Relaxed structures: Imm2 Cu2SnTe3(010) on I4/mcm Mo5Si3(101)

4 cells of Cu2SnTe3(010) on 2 of Mo5Si3(101), with [10-1] along [1-1-1]; the film is strained by +3.9% and −4.6% in the plane and +0.1% along its normal. The learned potential PET-MAD placed the film on the substrate, for up to three pairs of terminations. DFT then relaxed up to 6 Å on each side of the interface, with the rest of the substrate held and the rest of the film rigid, and the same atoms of each slab alone.

The interface (16 Cu, 60 Mo, 36 Si, 8 Sn and 24 Te atoms), relaxed in r2SCAN+rVV10:
144
Lattice="7.2378 0 0 1.6532 14.3808 0 0 0 38.4" pbc="T T F"
Si 0.787 2.928 7.028
Si 1.614 10.119 7.028
Si 4.503 4.051 7.159
Si 5.329 11.242 7.159
Mo 0.52 0.455 7.264
Mo 6.793 5.144 7.329
Mo 1.347 7.645 7.264
Mo 7.62 12.334 7.329
Si 5.087 0.335 7.551
Mo 3.052 1.905 7.557
Si 5.914 7.525 7.551
Mo 3.879 9.096 7.557
Mo 2.185 4.788 8.073
Mo 3.012 11.979 8.073
Mo 6.024 2.475 8.601
Mo 6.851 9.666 8.601
Si 3.071 6.999 9.006
Si 3.898 14.189 9.006
Mo 5.095 5.503 9.304
Mo 5.922 12.693 9.304
Si 3.754 3.337 9.426
Mo 7.739 6.963 9.386
Si 4.581 10.528 9.426
Mo 8.565 14.153 9.386
Mo 1.381 2.209 9.572
Mo 2.207 9.399 9.572
Si 7.333 4.35 9.756
Si 8.159 11.54 9.756
Mo 4.235 0.894 10.147
Mo 5.062 8.085 10.147
Mo 2.342 4.992 10.808
Mo 3.169 12.183 10.808
Si 6.492 1.523 11.236
Si 7.318 8.713 11.236
Mo 5.24 3.68 11.464
Mo 6.066 10.87 11.464
Si 2.902 2.582 11.593
Mo 6.922 6.175 11.584
Si 3.729 9.772 11.593
Mo 7.748 13.365 11.584
Mo 1.53 0.371 11.676
Mo 2.356 7.561 11.676
Si 4.367 6.053 11.935
Si 5.194 13.243 11.935
Mo 0.552 3.382 12.33
Mo 1.379 10.572 12.33
Mo 4.408 1.04 12.999
Mo 5.234 8.23 12.999
Si 1.419 5.56 13.394
Si 2.245 12.75 13.394
Mo 3.423 4.043 13.641
Mo 4.25 11.233 13.641
Si 2.066 1.843 13.755
Mo 6.099 5.438 13.755
Mo 7.796 7.955 13.845
Si 2.893 9.033 13.755
Mo 6.925 12.628 13.755
Mo 6.965 0.753 13.858
Si 5.686 2.918 14.121
Si 6.525 10.114 14.102
Mo 3.441 6.617 14.448
Mo 4.262 13.79 14.475
Mo 0.706 3.529 15.164
Mo 1.556 10.751 15.214
Si 4.859 0.012 15.579
Si 5.69 7.209 15.591
Mo 3.613 2.19 15.788
Mo 4.432 9.382 15.806
Si 1.243 1.085 15.928
Si 2.099 8.303 15.912
Mo 5.247 4.708 15.991
Mo 0.725 6.116 16.024
Mo 6.089 11.866 15.987
Mo 1.575 13.282 16.067
Si 2.725 4.569 16.225
Si 3.577 11.755 16.357
Mo 6.137 1.895 16.641
Mo 6.99 9.114 16.586
Mo 3.594 6.732 17.281
Mo 4.438 14.003 17.356
Si 6.965 4.085 17.728
Si 7.797 11.3 17.829
Mo 1.757 2.614 17.866
Mo 2.624 9.82 17.941
Si 1.35 7.646 18.101
Mo 7.022 13.747 18.102
Mo 4.317 3.996 18.243
Mo 6.356 6.497 18.218
Mo 5.305 11.067 18.235
Si 0.501 0.453 18.271
Si 4.942 8.563 18.3
Si 4.088 1.557 18.41
Mo 1.802 5.227 18.597
Mo 2.638 12.437 18.686
Mo 6.345 2.196 19.405
Mo 7.196 9.213 19.388
Cu 3.139 7.515 19.819
Te 5.023 13.067 20.01
Cu 2.198 3.273 20.309
Cu 4.527 9.591 20.336
Cu 8.454 14.077 20.347
Te 5.547 4.608 20.485
Te 7.93 6.75 20.644
Te 2.087 10.477 20.644
Sn 2.107 1.318 22.128
Te 6.331 1.427 22.186
Sn 6.439 9.189 22.193
Te 3.737 7.972 22.497
Sn 8.628 12.671 22.52
Te 1.545 4.146 22.786
Sn 4.094 5.178 22.854
Te 5.949 11.858 22.975
Te 7.496 8.044 24.656
Cu 2.61 8.985 24.742
Te 3.055 0.825 24.811
Cu 5.39 1.787 24.758
Cu 7.703 5.52 24.787
Te 2.553 11.551 24.864
Te 5.497 4.315 25.033
Cu 4.755 12.722 25.039
Te 6.772 0.76 26.676
Te 1.758 4.356 26.676
Te 3.98 7.951 26.676
Te 6.203 11.546 26.676
Cu 1.839 1.804 26.796
Cu 4.062 5.399 26.796
Cu 6.285 8.994 26.796
Cu 8.507 12.59 26.796
Te 2.931 0.96 28.97
Sn 5.636 1.725 29.045
Te 5.154 4.555 28.97
Sn 0.621 5.32 29.045
Te 7.377 8.15 28.97
Sn 2.844 8.915 29.045
Te 2.361 11.745 28.97
Sn 5.067 12.511 29.045
Cu 1.443 2.056 30.673
Cu 3.666 5.651 30.673
Cu 5.889 9.246 30.673
Cu 8.111 12.842 30.673
Te 6.623 0.835 31.451
Te 1.608 4.43 31.451
Te 3.831 8.025 31.451
Te 6.053 11.62 31.451

The strained slab of Imm2 Cu2SnTe3(010) alone (16 Cu, 8 Sn and 24 Te atoms), relaxed in r2SCAN+rVV10:
48
Lattice="7.2378 0 0 1.6532 14.3808 0 0 0 25.6" pbc="T T F"
Te 3.063 0.801 7.146
Te 5.285 4.396 7.145
Te 7.508 7.992 7.145
Te 2.493 11.587 7.146
Cu 5.112 2.02 7.923
Cu 7.334 5.615 7.923
Cu 2.319 9.21 7.922
Cu 4.542 12.805 7.923
Sn 2.054 1.695 9.536
Sn 4.277 5.29 9.536
Sn 6.5 8.885 9.536
Sn 1.485 12.481 9.536
Te 6.584 0.93 9.632
Te 1.569 4.525 9.632
Te 3.792 8.12 9.632
Te 6.015 11.715 9.632
Cu 5.509 1.811 11.794
Cu 7.731 5.406 11.794
Cu 2.717 9.002 11.794
Cu 4.939 12.597 11.794
Te 3.204 0.768 11.895
Te 5.427 4.363 11.895
Te 7.65 7.959 11.895
Te 2.635 11.554 11.895
Te 6.82 0.747 13.713
Te 1.804 4.342 13.713
Te 4.027 7.937 13.713
Te 6.25 11.533 13.713
Cu 1.886 1.791 13.834
Cu 4.109 5.386 13.834
Cu 6.332 8.981 13.834
Cu 8.554 12.576 13.834
Te 2.978 0.946 16.008
Te 5.201 4.542 16.008
Te 7.423 8.137 16.008
Te 2.408 11.732 16.008
Sn 5.683 1.712 16.082
Sn 0.668 5.307 16.082
Sn 2.891 8.902 16.082
Sn 5.114 12.497 16.082
Cu 1.49 2.043 17.711
Cu 3.713 5.638 17.711
Cu 5.936 9.233 17.711
Cu 8.158 12.828 17.711
Te 6.67 0.822 18.488
Te 1.655 4.417 18.488
Te 3.878 8.012 18.488
Te 6.1 11.607 18.488

The interface (16 Cu, 60 Mo, 36 Si, 8 Sn and 24 Te atoms), relaxed in r2SCAN+rVV10:
144
Lattice="7.2378 0 0 1.6532 14.3808 0 0 0 38.4" pbc="T T F"
Mo 3.925 6.407 6.832
Mo 4.751 13.597 6.832
Si 0.824 2.88 7.038
Si 1.651 10.071 7.038
Si 4.524 3.94 7.062
Si 5.35 11.13 7.062
Mo 0.645 0.376 7.194
Mo 1.472 7.566 7.194
Mo 6.766 5.128 7.286
Mo 7.592 12.318 7.286
Si 5.258 0.384 7.422
Si 6.085 7.575 7.422
Mo 3.126 1.823 7.574
Mo 3.953 9.014 7.574
Mo 2.204 4.797 7.998
Mo 3.03 11.987 7.998
Mo 6.033 2.496 8.599
Mo 6.859 9.686 8.599
Si 3.06 7.007 9.153
Si 3.887 14.198 9.153
Mo 5.086 5.521 9.275
Mo 5.912 12.711 9.275
Si 3.746 3.345 9.43
Mo 7.743 6.927 9.357
Si 4.572 10.536 9.43
Mo 8.57 14.117 9.357
Mo 1.382 2.195 9.582
Mo 2.208 9.385 9.582
Si 7.331 4.357 9.766
Si 8.157 11.547 9.766
Mo 4.254 0.913 10.186
Mo 5.081 8.104 10.186
Mo 2.345 4.998 10.816
Mo 3.171 12.188 10.816
Si 6.513 1.524 11.218
Si 7.339 8.715 11.218
Mo 5.246 3.683 11.467
Mo 6.073 10.874 11.467
Si 2.905 2.59 11.603
Mo 6.924 6.182 11.582
Si 3.732 9.78 11.603
Mo 7.751 13.373 11.582
Mo 1.537 0.379 11.694
Mo 2.363 7.569 11.694
Si 4.367 6.053 11.941
Si 5.194 13.243 11.941
Mo 0.552 3.382 12.336
Mo 1.379 10.572 12.336
Mo 4.408 1.04 13.005
Mo 5.234 8.23 13.005
Si 1.419 5.56 13.4
Si 2.245 12.75 13.4
Mo 3.44 4.067 13.645
Mo 4.268 11.256 13.638
Mo 6.956 0.759 13.834
Si 2.062 1.842 13.752
Mo 6.101 5.434 13.769
Mo 7.79 7.958 13.845
Si 2.902 9.04 13.766
Mo 6.924 12.637 13.788
Si 5.694 2.907 14.136
Si 6.522 10.112 14.131
Mo 3.45 6.609 14.508
Mo 4.268 13.8 14.491
Mo 0.726 3.541 15.171
Mo 1.563 10.743 15.194
Si 4.86 0.048 15.611
Si 5.704 7.205 15.617
Mo 3.577 2.226 15.762
Mo 4.449 9.385 15.798
Si 1.23 1.064 15.926
Si 2.097 8.264 15.927
Mo 5.279 4.704 15.984
Mo 0.75 6.076 16.027
Mo 6.075 11.878 16.018
Mo 1.568 13.266 16.021
Si 2.723 4.567 16.326
Si 3.567 11.742 16.349
Mo 6.224 1.943 16.642
Mo 7.013 9.088 16.632
Mo 4.389 13.991 17.347
Mo 3.595 6.763 17.419
Si 7.051 4.077 17.786
Si 7.814 11.268 17.764
Mo 1.832 2.484 17.87
Mo 2.673 9.79 17.887
Mo 7.004 13.673 18.123
Si 4.241 1.526 18.193
Mo 4.426 4.023 18.168
Mo 6.305 6.467 18.226
Si 1.325 7.633 18.17
Si 0.341 0.474 18.29
Mo 5.27 11.136 18.263
Si 4.975 8.669 18.395
Mo 1.844 5.242 18.744
Mo 2.62 12.423 18.669
Cu 7.199 9.31 19.27
Cu 4.277 5.899 19.996
Cu 7.342 11.865 20.125
Te 4.879 13.139 20.114
Cu 1.542 0.922 20.214
Te 2.929 3.195 20.311
Te 2.117 10.316 20.547
Te 7.437 6.392 20.698
Sn 5.263 0.949 22.403
Sn 2.796 8.058 22.613
Sn 0.723 4.294 22.734
Te 0.915 1.342 22.756
Te 5.563 8.791 22.828
Sn 4.809 11.524 22.753
Te 7.506 12.505 22.844
Te 3.461 5.279 22.928
Cu 2.094 0.691 25
Cu 6.565 7.904 25.026
Cu 1.442 11.501 24.954
Te 4.434 1.708 25.058
Cu 4.411 4.251 25.107
Te 6.702 5.349 25.084
Te 1.644 8.966 25.076
Te 3.756 12.532 25.178
Te 0.759 1.76 26.919
Te 2.982 5.356 26.919
Te 5.205 8.951 26.919
Te 7.428 12.546 26.919
Cu 5.693 0.717 27.04
Cu 0.678 4.312 27.04
Cu 2.9 7.907 27.04
Cu 5.123 11.502 27.04
Te 4.601 1.561 29.214
Te 6.824 5.156 29.214
Te 1.809 8.751 29.214
Te 4.031 12.347 29.214
Sn 1.895 0.796 29.288
Sn 4.118 4.391 29.288
Sn 6.341 7.986 29.288
Sn 8.564 11.582 29.288
Cu 6.089 0.465 30.917
Cu 1.074 4.06 30.917
Cu 3.296 7.655 30.917
Cu 5.519 11.25 30.917
Te 0.909 1.686 31.694
Te 3.132 5.281 31.694
Te 5.354 8.876 31.694
Te 7.577 12.472 31.694

The interface (16 Cu, 60 Mo, 36 Si, 8 Sn and 24 Te atoms), relaxed in r2SCAN+rVV10:
144
Lattice="7.2378 0 0 1.6532 14.3808 0 0 0 38.4" pbc="T T F"
Mo 5.937 2.335 6.709
Mo 6.763 9.526 6.709
Mo 3.893 6.493 7.235
Mo 4.72 13.683 7.235
Si 1.044 2.914 7.329
Si 1.871 10.104 7.329
Si 4.407 4.053 7.536
Si 5.234 11.243 7.536
Mo 0.631 0.463 7.653
Mo 6.782 4.979 7.731
Mo 1.458 7.653 7.653
Mo 7.608 12.169 7.731
Si 5.298 0.199 7.881
Si 6.125 7.39 7.881
Mo 3.266 1.764 7.98
Mo 4.092 8.955 7.98
Mo 2.178 4.837 8.509
Mo 3.004 12.028 8.509
Mo 6.07 2.445 9.146
Mo 6.897 9.636 9.146
Si 3.087 7.01 9.606
Si 3.914 14.2 9.606
Mo 5.104 5.493 9.747
Mo 5.931 12.683 9.747
Mo 7.76 6.93 9.839
Mo 8.586 14.121 9.839
Si 3.736 3.326 9.889
Si 4.563 10.517 9.889
Mo 1.384 2.185 10.025
Mo 2.211 9.375 10.025
Si 7.346 4.36 10.262
Si 8.173 11.55 10.262
Mo 4.258 0.912 10.671
Mo 5.084 8.102 10.671
Mo 2.355 4.995 11.31
Mo 3.181 12.185 11.31
Si 6.511 1.505 11.728
Si 7.338 8.695 11.728
Mo 5.234 3.676 11.946
Mo 6.061 10.866 11.946
Si 2.893 2.58 12.059
Mo 6.925 6.175 12.059
Si 3.72 9.77 12.059
Mo 7.752 13.365 12.059
Mo 1.537 0.379 12.173
Mo 2.363 7.569 12.173
Si 4.367 6.053 12.42
Si 5.194 13.243 12.42
Mo 0.552 3.382 12.815
Mo 1.379 10.572 12.815
Mo 4.408 1.04 13.485
Mo 5.234 8.23 13.485
Si 1.418 5.561 13.876
Si 2.255 12.758 13.851
Mo 3.439 4.053 14.131
Mo 4.271 11.253 14.119
Si 2.064 1.859 14.242
Si 2.888 9.041 14.232
Mo 6.957 0.77 14.332
Mo 6.105 5.432 14.268
Mo 7.784 7.954 14.331
Mo 6.937 12.627 14.259
Si 5.705 2.911 14.622
Si 6.534 10.097 14.607
Mo 4.275 13.822 14.94
Mo 3.433 6.627 14.954
Mo 0.745 3.556 15.702
Mo 1.582 10.764 15.68
Si 4.874 0.05 16.061
Si 5.671 7.226 16.092
Mo 3.614 2.207 16.262
Mo 4.388 9.388 16.261
Si 1.244 1.077 16.417
Si 2.041 8.266 16.425
Mo 5.265 4.66 16.491
Mo 6.132 11.857 16.451
Mo 1.606 13.258 16.454
Mo 0.721 6.108 16.551
Si 2.731 4.575 16.82
Si 3.623 11.774 16.774
Mo 6.222 1.889 17.138
Mo 7.038 9.143 17.127
Mo 3.573 6.765 17.756
Mo 4.427 14.024 17.79
Si 7.053 4.04 18.207
Si 7.882 11.236 18.312
Mo 1.87 2.479 18.373
Mo 2.694 9.69 18.355
Mo 7.081 13.666 18.496
Mo 6.249 6.418 18.558
Si 5.082 8.585 18.63
Mo 4.316 3.981 18.69
Si 1.218 7.556 18.708
Mo 5.173 11.144 18.685
Si 0.422 0.376 18.76
Si 4.235 1.501 18.817
Cu 2.596 12.414 18.936
Cu 7.754 4.787 20.295
Te 3.082 5.713 20.357
Te 5.178 13.192 20.364
Cu 5.977 0.894 20.545
Cu 2.244 8.275 20.633
Te 4.232 9.845 20.849
Te 0.998 2.194 20.995
Sn 5.973 7.456 22.288
Sn 4.103 3.732 22.505
Sn 7.986 11.242 22.463
Te 6.824 4.76 22.807
Sn 2.091 0.289 22.897
Te 4.88 0.96 22.968
Te 1.367 8.411 22.99
Te 3.532 11.79 23.209
Cu 0.635 3.87 25.035
Te 3.001 4.801 24.995
Cu 2.732 7.352 24.994
Te 5.088 8.281 24.976
Cu 4.981 10.804 25.115
Cu 5.736 0.087 25.228
Te 0.724 1.318 25.161
Te 7.257 11.938 25.153
Te 4.24 1.228 26.936
Te 6.463 4.823 26.936
Te 1.448 8.418 26.936
Te 3.67 12.013 26.936
Cu 1.936 0.184 27.056
Cu 4.158 3.779 27.056
Cu 6.381 7.374 27.056
Cu 1.366 10.969 27.056
Te 0.844 1.028 29.23
Te 3.067 4.623 29.23
Te 5.289 8.219 29.23
Te 7.512 11.814 29.23
Sn 5.376 0.263 29.304
Sn 7.599 3.858 29.304
Sn 2.584 7.453 29.304
Sn 4.806 11.049 29.304
Cu 4.554 3.527 30.933
Cu 6.777 7.122 30.933
Cu 1.762 10.718 30.933
Cu 3.985 14.313 30.933
Te 4.389 1.153 31.71
Te 6.612 4.748 31.71
Te 1.597 8.344 31.71
Te 3.82 11.939 31.71
